Relaxed structures: Fd-3m ScNi2(110) on R3m NiS(02-21)

2 cells of ScNi2(110) on 2 of NiS(02-21), with [001] along [01-1-4]; the film is strained by +0.5% and −2.1% in the plane and +0.6% along its normal. The learned potential PET-MAD placed the film on the substrate, for up to three pairs of terminations. DFT then relaxed up to 6 Å on each side of the interface, with the rest of the substrate held and the rest of the film rigid, and the same atoms of each slab alone.

The interface (70 Ni, 30 S and 20 Sc atoms), relaxed in r2SCAN+rVV10:
120
Lattice="4.0326 5.5605 0 -7.6673 5.5605 0 0 0 38.4" pbc="T T F"
S -6.003 7.853 7.456
S -0.153 7.853 7.456
S -1.131 3.739 8.014
S -3.757 5.646 8.012
S 2.093 5.646 8.012
S -2.948 9.299 8.014
Ni -0.29 1.724 8.082
Ni -5.935 5.819 8.088
Ni -0.085 5.819 8.088
Ni -2.107 7.285 8.082
Ni -3.213 3.634 8.905
Ni -5.03 9.194 8.905
S 0.628 0.867 9.882
S -1.189 6.428 9.882
Ni -1.188 4.256 10.224
Ni -3.251 5.751 10.225
Ni 2.599 5.751 10.225
Ni -3.006 9.817 10.224
S -2.283 2.242 10.567
S -4.824 4.086 10.566
S 1.025 4.086 10.566
S -4.1 7.802 10.567
Ni 1.528 2.106 11.489
Ni -0.289 7.667 11.489
S -2.257 4.954 12.222
S 3.593 4.954 12.222
Ni -2.29 2.785 12.748
Ni -4.309 4.249 12.748
Ni 1.541 4.249 12.748
Ni -4.108 8.345 12.748
S -0.084 2.598 13.052
S -5.172 6.287 13.052
S 0.678 6.287 13.052
S -1.902 8.158 13.052
Ni 0.436 0.602 13.921
Ni -1.381 6.162 13.948
S -3.309 3.506 14.718
S 2.512 3.466 14.795
Ni 0.428 2.732 15.239
Ni -5.204 6.814 15.239
Ni 0.681 6.853 15.194
Ni -1.367 8.336 15.195
S -1.159 1.066 15.531
S -6.302 4.785 15.536
S -0.419 4.779 15.608
S -2.994 6.644 15.604
Ni 3.402 4.704 16.457
Ni -2.425 4.72 16.566
S -0.338 7.599 17.022
S -6.23 7.531 17.196
Ni -0.577 1.331 17.74
Ni -6.223 5.416 17.744
Ni -0.227 5.582 17.674
Ni -2.289 7.066 17.669
S -1.773 3.124 18.058
S -4.144 4.843 18.059
S 1.821 5.401 18.403
Ni -5.222 8.912 18.402
S -3.078 8.952 18.43
Ni -0.01 3.627 19.135
Ni -4.214 6.673 19.137
Ni 0.11 8.207 19.059
Sc -2.366 4.798 19.945
Ni -0.052 5.96 20.202
Ni -1.983 7.369 20.189
Sc -1.73 1.704 20.281
Sc -5.498 4.447 20.291
Sc -6.393 7.316 20.256
Ni 1.84 4.543 20.484
Ni -3.923 8.717 20.495
Ni -0.16 3.87 21.54
Ni -3.933 6.605 21.542
Ni -0.033 8.018 21.499
Ni -3.849 10.824 21.583
Sc -1.571 5.896 22.624
Ni -0.185 1.778 22.722
Ni -2.114 3.145 22.714
Ni -4.017 4.525 22.717
Ni -5.916 5.935 22.722
Sc 2.267 3.125 22.754
Sc 1.36 5.946 22.767
Sc -2.436 8.697 22.769
Ni -0.156 3.852 23.938
Ni -3.954 6.607 23.938
Ni -0.034 8.015 23.946
Ni -3.84 10.835 23.975
Sc -1.648 1.755 25.152
Sc -5.482 4.536 25.152
Ni 1.838 4.541 25.152
Sc -2.543 4.555 25.152
Ni -0.076 5.937 25.152
Sc -6.376 7.336 25.152
Ni -1.995 7.321 25.152
Ni -3.909 8.718 25.152
Ni -0.143 3.832 26.319
Ni -3.976 6.612 26.319
Ni -0.032 8.018 26.38
Ni -3.865 10.798 26.38
Sc -1.543 5.929 27.522
Sc -5.376 8.709 27.522
Ni -0.18 1.761 27.573
Ni -2.098 3.15 27.571
Ni -4.013 4.541 27.573
Ni -5.932 5.93 27.571
Sc 1.4 5.954 27.554
Sc -2.434 8.734 27.554
Ni -0.133 3.842 28.697
Ni -3.967 6.622 28.697
Ni 0.036 8.107 28.892
Ni -3.797 10.888 28.892
Ni 1.843 4.54 29.801
Ni -0.08 5.937 29.804
Ni -1.99 7.32 29.801
Ni -3.913 8.717 29.804
Sc -1.688 1.693 30.025
Sc -5.522 4.473 30.025
Sc -2.459 4.664 30.043
Sc -6.293 7.444 30.043
Ni -0.211 3.727 30.962
Ni -4.044 6.507 30.962

The strained slab of Fd-3m ScNi2(110) alone (40 Ni and 20 Sc atoms), relaxed in r2SCAN+rVV10:
60
Lattice="4.0326 5.5605 0 -7.6673 5.5605 0 0 0 25.6" pbc="T T F"
Ni -0.195 3.766 6.963
Ni -4.029 6.547 6.963
Sc -1.676 1.724 7.921
Sc 1.38 1.904 7.95
Sc -5.51 4.504 7.921
Sc -2.454 4.684 7.95
Ni 1.854 4.567 8.142
Ni -0.07 5.963 8.141
Ni -1.98 7.347 8.142
Ni -3.903 8.743 8.141
Ni 3.872 5.343 9.056
Ni 0.039 8.123 9.056
Ni -0.12 3.871 9.224
Ni -3.954 6.651 9.224
Ni -0.166 1.787 10.372
Ni -2.087 3.18 10.372
Ni -4 4.567 10.372
Ni -5.92 5.96 10.372
Sc 1.412 5.983 10.402
Sc -2.422 8.763 10.402
Sc 2.306 3.183 10.456
Sc -1.527 5.963 10.456
Ni -0.129 3.859 11.604
Ni 3.819 5.27 11.579
Ni -3.963 6.64 11.604
Ni -0.015 8.05 11.579
Sc -1.639 1.778 12.81
Sc 1.3 1.797 12.81
Sc -5.472 4.558 12.81
Sc -2.534 4.577 12.81
Ni 1.848 4.563 12.809
Ni -0.066 5.96 12.81
Ni -1.986 7.344 12.809
Ni -3.9 8.74 12.81
Ni -0.133 3.854 13.977
Ni 3.811 5.26 14.038
Ni -3.967 6.634 13.977
Ni -0.022 8.04 14.038
Ni -0.17 1.783 15.231
Ni -2.089 3.172 15.228
Sc 2.3 3.171 15.18
Ni -4.004 4.563 15.231
Ni -5.922 5.953 15.228
Sc -1.533 5.951 15.18
Sc 1.409 5.976 15.212
Sc -2.424 8.756 15.212
Ni -0.124 3.865 16.355
Ni -3.958 6.645 16.355
Ni 3.879 5.349 16.55
Ni 0.046 8.129 16.55
Ni 1.853 4.562 17.459
Ni -0.07 5.959 17.462
Ni -1.981 7.342 17.459
Ni -3.904 8.739 17.462
Sc -1.679 1.716 17.682
Sc -5.512 4.496 17.682
Sc -2.45 4.686 17.701
Sc -6.283 7.467 17.701
Ni -0.201 3.749 18.62
Ni -4.035 6.529 18.62

The interface (70 Ni, 30 S and 20 Sc atoms), relaxed in r2SCAN+rVV10:
120
Lattice="4.0326 5.5605 0 -7.6673 5.5605 0 0 0 35.84" pbc="T T F"
S -6.003 7.853 6.505
S -0.153 7.853 6.505
Ni -0.29 1.724 7.13
S -1.131 3.739 7.062
S -3.757 5.646 7.061
S 2.093 5.646 7.061
Ni -5.935 5.819 7.136
Ni -0.085 5.819 7.136
Ni -2.107 7.285 7.13
S -2.948 9.299 7.062
Ni -3.213 3.634 7.953
Ni -5.03 9.194 7.953
S 0.628 0.867 8.93
S -1.189 6.428 8.93
Ni -1.188 4.256 9.273
Ni -3.251 5.751 9.273
Ni 2.599 5.751 9.273
Ni -3.006 9.817 9.273
S -2.283 2.242 9.616
S -4.824 4.086 9.614
S 1.025 4.086 9.614
S -4.1 7.802 9.616
Ni 1.528 2.106 10.538
Ni -0.289 7.667 10.538
S -2.257 4.954 11.27
S 3.593 4.954 11.27
Ni -2.29 2.785 11.796
Ni -4.309 4.249 11.796
Ni 1.541 4.249 11.796
Ni -4.108 8.345 11.796
S -0.084 2.598 12.1
S -5.172 6.287 12.1
S 0.678 6.287 12.1
S -1.902 8.158 12.1
Ni -7.227 6.165 12.957
Ni -1.385 6.164 12.977
S -3.339 3.455 13.828
S -5.131 9.002 13.812
Ni 0.423 2.761 14.253
Ni -5.214 6.821 14.289
Ni 0.638 6.835 14.28
Ni -1.392 8.303 14.286
S -1.201 1.033 14.546
S -6.259 4.802 14.567
S -0.388 4.824 14.58
S -3.029 6.612 14.627
Ni -2.408 4.663 15.452
Ni -4.222 10.226 15.471
S 1.332 2.091 16.23
S -0.514 7.634 16.311
Ni -0.695 1.409 16.62
Ni -6.231 5.532 16.645
Ni -0.477 5.457 16.735
Ni -2.551 6.88 16.793
S -1.485 3.461 17.21
S -3.297 8.924 17.223
S 1.61 5.521 17.371
Ni 2.296 3.557 17.463
Ni -3.604 3.504 17.614
S -4.259 5.579 17.649
Ni 1.086 1.774 18.405
Ni -2.068 1.629 18.62
Ni -2.044 5.299 18.641
Ni -1.919 9.678 18.63
Sc 0.259 4.389 19.348
Sc 3.372 5.017 19.368
Sc -3.754 7.453 19.395
Sc -0.605 7.442 19.461
Ni -4.08 4.748 19.876
Ni -2.186 3.385 20.082
Ni -0.315 1.914 20.202
Ni -6.059 6.021 20.177
Ni 1.802 2.733 20.812
Ni -2.112 5.538 21.021
Ni 1.649 6.742 20.974
Ni -2.012 9.415 20.998
Sc -3.691 3.289 22.144
Ni 1.74 4.704 22.139
Sc 0.142 0.478 22.236
Sc -0.69 3.403 22.217
Sc -4.499 6.164 22.173
Ni -3.999 8.892 22.15
Ni -0.194 6.092 22.251
Ni -2.092 7.489 22.299
Ni 1.702 2.634 23.363
Ni -2.151 5.398 23.434
Ni 1.786 6.786 23.401
Ni -2.052 9.589 23.417
Ni -0.275 1.931 24.616
Ni -2.187 3.325 24.615
Ni -4.109 4.711 24.616
Sc 0.272 4.705 24.616
Sc 3.212 4.724 24.616
Ni -6.02 6.105 24.615
Sc -3.561 7.485 24.616
Sc -0.622 7.505 24.616
Ni 1.701 2.64 25.824
Ni -2.133 5.42 25.824
Ni 1.784 6.789 25.827
Ni -2.049 9.569 25.827
Sc 0.185 0.543 26.952
Sc -3.649 3.324 26.952
Sc -0.724 3.324 26.953
Ni 1.745 4.714 27.038
Sc -4.558 6.104 26.953
Ni -0.175 6.103 27.04
Ni -2.089 7.494 27.038
Ni -4.009 8.883 27.04
Ni 1.762 2.726 28.341
Ni -2.071 5.506 28.341
Ni 1.722 6.699 28.339
Ni -2.112 9.48 28.339
Ni -0.274 1.929 29.168
Ni -2.187 3.324 29.164
Ni -4.107 4.709 29.168
Ni -6.021 6.104 29.164
Sc 0.197 4.596 29.375
Sc 3.294 4.829 29.374
Sc -3.637 7.376 29.375
Sc -0.54 7.61 29.374

The strained slab of Fd-3m ScNi2(110) alone (40 Ni and 20 Sc atoms), relaxed in r2SCAN+rVV10:
60
Lattice="4.0326 5.5605 0 -7.6673 5.5605 0 0 0 24" pbc="T T F"
Ni 1.775 2.782 6.661
Ni -2.058 5.562 6.661
Ni 1.684 6.69 6.662
Ni -2.15 9.47 6.662
Sc 0.216 4.666 7.621
Sc 3.243 4.806 7.621
Sc -3.617 7.446 7.62
Sc -0.59 7.587 7.619
Ni -0.287 1.956 7.789
Ni -2.203 3.346 7.789
Ni -4.12 4.736 7.789
Ni -6.037 6.126 7.789
Ni 1.679 2.65 8.939
Ni -2.155 5.43 8.939
Ni 1.78 6.823 8.94
Ni -2.053 9.603 8.94
Ni 1.73 4.736 10.135
Ni -0.187 6.126 10.135
Ni -2.104 7.516 10.135
Ni -4.021 8.906 10.135
Sc 0.158 0.552 10.151
Sc -3.675 3.332 10.15
Sc -0.731 3.359 10.151
Sc -4.564 6.139 10.15
Ni 1.686 2.659 11.349
Ni -2.148 5.44 11.349
Ni 1.773 6.812 11.35
Ni -2.061 9.592 11.35
Ni -0.287 1.952 12.558
Ni -2.199 3.346 12.558
Ni -4.12 4.732 12.558
Sc 0.26 4.726 12.558
Sc 3.2 4.746 12.558
Ni -6.032 6.127 12.558
Sc -3.573 7.506 12.558
Sc -0.634 7.526 12.558
Ni 1.689 2.661 13.766
Ni -2.145 5.441 13.766
Ni 1.772 6.81 13.769
Ni -2.061 9.59 13.769
Sc 0.173 0.565 14.894
Sc -3.661 3.345 14.894
Sc -0.736 3.345 14.896
Sc -4.57 6.125 14.896
Ni 1.733 4.735 14.981
Ni -0.187 6.124 14.982
Ni -2.101 7.515 14.981
Ni -4.021 8.904 14.982
Ni 1.751 2.747 16.284
Ni -2.083 5.528 16.284
Ni 1.71 6.721 16.282
Ni -2.124 9.501 16.282
Ni -0.286 1.95 17.111
Ni -2.199 3.345 17.107
Ni -4.119 4.731 17.111
Ni -6.033 6.125 17.107
Sc 0.185 4.617 17.318
Sc 3.282 4.851 17.316
Sc -3.649 7.397 17.318
Sc -0.552 7.631 17.316

The interface (70 Ni, 30 S and 20 Sc atoms), relaxed in r2SCAN+rVV10:
120
Lattice="4.0326 5.5605 0 -7.6673 5.5605 0 0 0 38.4" pbc="T T F"
S -6.003 7.853 7.489
S -0.153 7.853 7.489
S -1.131 3.739 8.046
S -3.757 5.646 8.044
S 2.093 5.646 8.044
S -2.948 9.299 8.046
Ni -0.29 1.724 8.114
Ni -5.935 5.819 8.12
Ni -0.085 5.819 8.12
Ni -2.107 7.285 8.114
Ni -3.213 3.634 8.937
Ni -5.03 9.194 8.937
S 0.628 0.867 9.914
S -1.189 6.428 9.914
Ni -1.188 4.256 10.256
Ni -3.251 5.751 10.257
Ni 2.599 5.751 10.257
Ni -3.006 9.817 10.256
S -2.283 2.242 10.599
S -4.824 4.086 10.598
S 1.025 4.086 10.598
S -4.1 7.802 10.599
Ni 1.528 2.106 11.521
Ni -0.289 7.667 11.521
S -2.257 4.954 12.254
S 3.593 4.954 12.254
Ni -2.29 2.785 12.78
Ni -4.309 4.249 12.78
Ni 1.541 4.249 12.78
Ni -4.108 8.345 12.78
S -0.084 2.598 13.084
S -5.172 6.287 13.084
S 0.678 6.287 13.084
S -1.902 8.158 13.084
Ni 0.438 0.605 13.968
Ni -1.378 6.167 13.955
S -3.337 3.466 14.812
S 2.51 3.462 14.797
Ni 0.438 2.751 15.264
Ni -5.19 6.833 15.264
Ni 0.65 6.839 15.271
Ni -1.371 8.305 15.27
S -1.178 1.148 15.585
S -6.212 4.8 15.585
S -0.433 4.786 15.57
S -2.986 6.638 15.57
Ni 3.447 4.755 16.24
Ni -2.465 4.671 16.517
S -0.409 7.509 17.204
S 1.454 2.012 17.281
Ni -0.405 5.392 17.736
Ni -2.423 6.855 17.736
Ni -0.6 1.334 17.76
Ni -6.219 5.409 17.759
S -1.413 3.357 18.197
S -4.044 5.264 18.197
Ni 2.593 3.587 18.254
S 1.691 5.537 18.482
S -2.94 8.892 18.48
Ni -3.666 3.021 18.932
Sc 1.487 2.06 19.99
Sc -2.214 5.023 19.998
Ni 0.158 6.277 20.078
Ni -1.762 7.669 20.078
Sc -1.569 1.935 20.26
Sc -5.35 4.677 20.259
Ni 2.008 4.74 20.442
Ni -3.795 8.954 20.441
Ni -0.003 4.152 21.431
Ni -3.734 6.859 21.429
Ni 0.154 8.293 21.42
Ni 3.98 5.503 21.496
Ni 0.006 2.043 22.577
Ni -1.929 3.421 22.618
Ni -3.831 4.801 22.617
Ni -5.742 6.212 22.576
Sc -1.36 6.207 22.562
Sc 2.405 3.331 22.696
Sc 1.553 6.186 22.704
Sc -2.283 8.971 22.704
Ni 0.022 4.103 23.849
Ni -3.79 6.868 23.849
Ni 0.149 8.289 23.84
Ni 4.013 5.55 23.871
Sc -2.352 4.841 25.039
Ni 0.097 6.205 25.049
Ni -1.816 7.592 25.049
Sc -1.474 2.049 25.053
Sc 1.456 2.026 25.099
Sc -5.278 4.809 25.054
Ni 2.02 4.814 25.057
Ni -3.735 8.988 25.056
Ni 0.05 4.119 26.256
Ni 3.99 5.519 26.255
Ni -3.784 6.9 26.256
Ni 0.156 8.299 26.255
Ni 0.006 2.039 27.473
Ni -1.913 3.428 27.476
Sc 2.467 3.416 27.49
Ni -3.828 4.819 27.473
Ni -5.746 6.208 27.476
Sc -1.367 6.196 27.49
Sc 1.577 6.222 27.491
Sc -2.257 9.002 27.491
Ni 0.048 4.113 28.651
Ni 3.995 5.525 28.651
Ni -3.786 6.893 28.651
Ni 0.161 8.305 28.651
Ni 2.022 4.818 29.817
Ni 0.105 6.208 29.814
Ni -1.812 7.598 29.817
Ni -3.728 8.989 29.814
Sc -1.513 1.961 30.026
Sc 1.524 2.114 30.023
Sc -5.347 4.742 30.026
Sc -2.31 4.894 30.023
Ni 0.041 0.07 30.939
Ni -3.793 2.85 30.939
Ni -0.031 4.005 30.941
Ni -3.865 6.785 30.941

The strained slab of Fd-3m ScNi2(110) alone (40 Ni and 20 Sc atoms), relaxed in r2SCAN+rVV10:
60
Lattice="4.0326 5.5605 0 -7.6673 5.5605 0 0 0 24" pbc="T T F"
Sc -1.536 1.939 6.692
Sc 1.551 2.162 6.692
Sc -5.371 4.719 6.692
Sc -2.284 4.942 6.692
Ni 2.023 4.831 6.839
Ni 0.106 6.221 6.839
Ni -1.811 7.611 6.839
Ni -3.727 9.001 6.839
Ni 0.011 0.041 7.715
Ni -3.823 2.821 7.715
Ni 0.002 4.061 7.715
Ni -3.832 6.841 7.715
Ni 0.006 2.051 9.006
Ni -1.91 3.441 9.006
Ni -3.827 4.831 9.007
Ni -5.744 6.221 9.006
Sc 2.479 3.445 9.097
Sc -1.354 6.225 9.097
Sc 1.565 6.218 9.097
Sc -2.268 8.998 9.097
Ni 0.048 4.126 10.216
Ni 3.996 5.536 10.215
Ni -3.785 6.906 10.215
Ni 0.163 8.316 10.215
Sc 1.466 2.046 11.448
Sc -1.453 2.055 11.448
Sc -5.287 4.836 11.448
Sc -2.368 4.827 11.448
Ni 2.022 4.831 11.44
Ni 0.106 6.221 11.44
Ni -1.811 7.611 11.44
Ni -3.728 9.002 11.44
Ni 0.052 4.132 12.631
Ni 3.992 5.531 12.63
Ni -3.782 6.912 12.631
Ni 0.158 8.311 12.63
Ni 0.008 2.051 13.848
Ni -3.826 4.831 13.848
Ni -1.91 3.44 13.851
Sc 2.469 3.428 13.865
Ni -5.744 6.221 13.851
Sc -1.365 6.208 13.865
Sc 1.579 6.234 13.866
Sc -2.255 9.014 13.866
Ni 0.05 4.125 15.026
Ni 3.997 5.537 15.026
Ni -3.784 6.905 15.026
Ni 0.163 8.317 15.026
Ni 2.024 4.83 16.192
Ni 0.107 6.221 16.189
Ni -1.81 7.61 16.192
Ni -3.726 9.001 16.189
Sc -1.511 1.974 16.401
Sc 1.526 2.126 16.398
Sc -5.345 4.754 16.401
Sc -2.308 4.907 16.398
Ni 0.043 0.082 17.314
Ni -3.791 2.863 17.314
Ni -0.029 4.018 17.316
Ni -3.862 6.798 17.316
